Relaxed surfaces of Nd2Zn3Cu3Ge3 (P-62m)

Miller indices refer to the conventional cell with roughly a = 7.4 Å, c = 4.1 Å. A slab's termination, or an adsorbate's site, needn't be the most stable one. Unless it was free, the lattice is the bulk crystal's, which may come from another functional.

A (10-10) slab (6 Cu, 6 Ge, 4 Nd and 6 Zn atoms), relaxed in r2SCAN:
22
Lattice="4.0901 0 0 0 7.4487 0 0 0 26.7851" pbc="T T F"
Ge 2.045 1.436 7.854
Nd 0 3.566 8.373
Zn 0 0.336 8.458
Cu 2.045 6.567 8.898
Cu 2.045 2.242 10.246
Ge 2.045 4.629 10.308
Zn 0 6.067 10.455
Zn 0 0.987 11.052
Cu 2.045 6.351 12.099
Ge 2.045 1.363 12.529
Nd 0 3.693 12.524
Ge 2.045 5.087 14.256
Nd 0 7.417 14.261
Cu 2.045 2.627 14.686
Zn 0 4.712 15.733
Zn 0 2.343 16.331
Ge 2.045 0.905 16.477
Cu 2.045 5.966 16.539
Cu 2.045 2.843 17.887
Zn 0 4.06 18.327
Nd 0 7.291 18.412
Ge 2.045 5.161 18.931

A (11-21) slab (12 Cu, 12 Ge, 8 Nd and 12 Zn atoms), relaxed in r2SCAN with the first 22 atoms held:
44
Lattice="8.4978 0 0 -1.2959 8.3984 0 0 0 25.3863" pbc="T T F"
Cu 7.179 5.454 10.514
Cu 4.295 7.926 10.514
Zn 7.882 1.151 10.56
Zn -0.064 7.965 10.56
Cu 1.946 2.269 10.835
Nd 5.233 2.799 11.08
Nd 1.969 5.599 11.08
Ge 3.421 0.291 11.429
Ge -0.234 3.425 11.429
Ge 4.999 5.83 11.758
Zn 6.586 7.68 12.119
Cu 7.56 1.824 13.268
Zn 3.2 1.863 13.314
Zn 1.353 3.447 13.314
Cu 0.65 7.749 13.268
Cu 3.914 4.565 13.589
Nd 7.202 5.095 13.834
Nd 3.937 7.895 13.834
Ge 5.389 2.587 14.183
Ge 1.735 5.721 14.183
Ge 6.968 8.126 14.512
Zn 1.353 1.578 14.873
Zn 6.51 5.609 7.896
Zn 4.551 7.289 7.896
Cu 5.371 3.337 8.163
Cu 2.479 5.817 8.163
Nd 3.27 0.578 8.445
Ge 6.336 1.189 8.449
Nd 0.073 3.32 8.445
Ge 0.209 6.443 8.449
Cu 7.014 8.179 8.451
Ge 2.992 3.489 8.793
Zn 4.596 5.36 9.36
Cu 3.857 1.485 15.929
Cu 0.879 4.039 15.929
Zn 5.24 4.241 16.083
Zn 3.392 5.825 16.083
Cu 5.851 6.823 16.224
Nd 7.19 1.829 16.589
Nd 0.711 7.384 16.589
Ge 7.373 5.02 16.997
Ge 3.837 8.052 16.997
Zn 3.13 3.65 17.135
Ge 1.61 1.878 17.345

A (11-20) slab (9 Cu, 9 Ge, 6 Nd and 9 Zn atoms), relaxed in r2SCAN with the first 11 atoms held:
33
Lattice="4.0901 0 0 0 12.9015 0 0 0 25.5964" pbc="T T F"
Cu 2.045 1.899 11.484
Cu 2.045 11.002 11.484
Zn 0 0 11.793
Cu 2.045 6.451 11.919
Ge 2.045 4.044 12.722
Ge 2.045 8.858 12.722
Ge 2.045 0 13.167
Zn 0 5.234 13.409
Zn 0 7.668 13.409
Nd 0 2.15 14.112
Nd 0 10.751 14.112
Zn 0 6.451 8.014
Cu 2.045 4.568 8.112
Cu 2.045 8.333 8.112
Ge 2.045 2.376 8.938
Ge 2.045 10.525 8.938
Ge 2.045 6.451 9.476
Zn 0 1.311 9.619
Zn 0 11.59 9.619
Cu 2.045 0 9.759
Nd 0 4.286 10.417
Nd 0 8.616 10.417
Cu 2.045 4.553 15.198
Cu 2.045 8.348 15.198
Zn 0 6.451 15.496
Cu 2.045 0 15.736
Ge 2.045 2.436 16.603
Ge 2.045 10.465 16.603
Zn 0 1.182 16.992
Ge 2.045 6.451 17.004
Zn 0 11.72 16.992
Nd 0 4.316 17.572
Nd 0 8.586 17.572

A (10-11) slab (18 Cu, 18 Ge, 12 Nd and 18 Zn atoms), relaxed in r2SCAN with the first 24 atoms held:
66
Lattice="8.4978 0 0 1.9686 13.3904 0 0 0 25.8829" pbc="T T F"
Zn 7.818 6.392 11.214
Zn 4.553 13.087 11.214
Ge 4.171 3.58 11.652
Ge 9.404 10.275 11.652
Zn 0.737 1.141 11.866
Cu 4.875 1.157 11.924
Zn 5.97 7.836 11.866
Cu 1.611 7.852 11.924
Nd 7.202 3.512 12.366
Nd 3.937 10.207 12.366
Cu 1.992 3.411 12.941
Ge 0.907 5.637 12.941
Cu 7.225 10.106 12.941
Ge 6.14 12.332 12.941
Nd 3.937 6.063 13.517
Nd 9.17 12.758 13.517
Zn 4.553 3.002 14.017
Cu 7.225 6.446 13.959
Zn 9.786 9.697 14.017
Cu 3.96 13.141 13.959
Ge 0.517 1.798 14.23
Ge 5.75 8.493 14.23
Zn 4.553 0.657 14.669
Zn 1.289 7.352 14.669
Zn 5.826 7.95 7.5
Ge 7.62 9.456 8.137
Ge 2.129 2.484 8.171
Zn 4.844 6.003 8.44
Cu 3.009 0.326 8.811
Cu 7.984 7.105 8.767
Zn 0.579 0.437 8.9
Nd 5.172 2.735 8.988
Nd 2.031 9.316 9.035
Ge 7.353 4.837 9.27
Ge 4.122 11.492 9.26
Cu 8.497 2.712 9.593
Cu 5.344 9.308 9.663
Nd 1.951 5.121 10.027
Nd 7.205 11.833 10.053
Ge 7.054 0.833 10.532
Zn 2.553 2.132 10.621
Ge 3.805 7.496 10.579
Zn 7.77 8.836 10.582
Cu 2.076 12.17 10.669
Cu 5.354 5.497 10.779
Cu 6.763 2.042 15.094
Cu 3.544 8.744 15.234
Zn 2.657 2.214 15.302
Ge 6.127 4.499 15.329
Zn 7.889 8.87 15.263
Ge 2.902 11.197 15.351
Nd 9.114 4.487 15.831
Nd 5.924 11.192 15.836
Cu 3.762 4.417 16.239
Cu 9.003 11.217 16.249
Ge 6.057 0.04 16.613
Ge 2.816 6.716 16.631
Nd 0.548 0.408 16.847
Nd 5.835 7.057 16.864
Zn 1.924 9.372 17.006
Cu 3.89 0.975 17.109
Cu 9.018 7.384 17.069
Zn 6.619 2.686 17.438
Ge 7.855 9.405 17.711
Ge 2.249 2.715 17.753
Zn 4.524 3.206 18.407
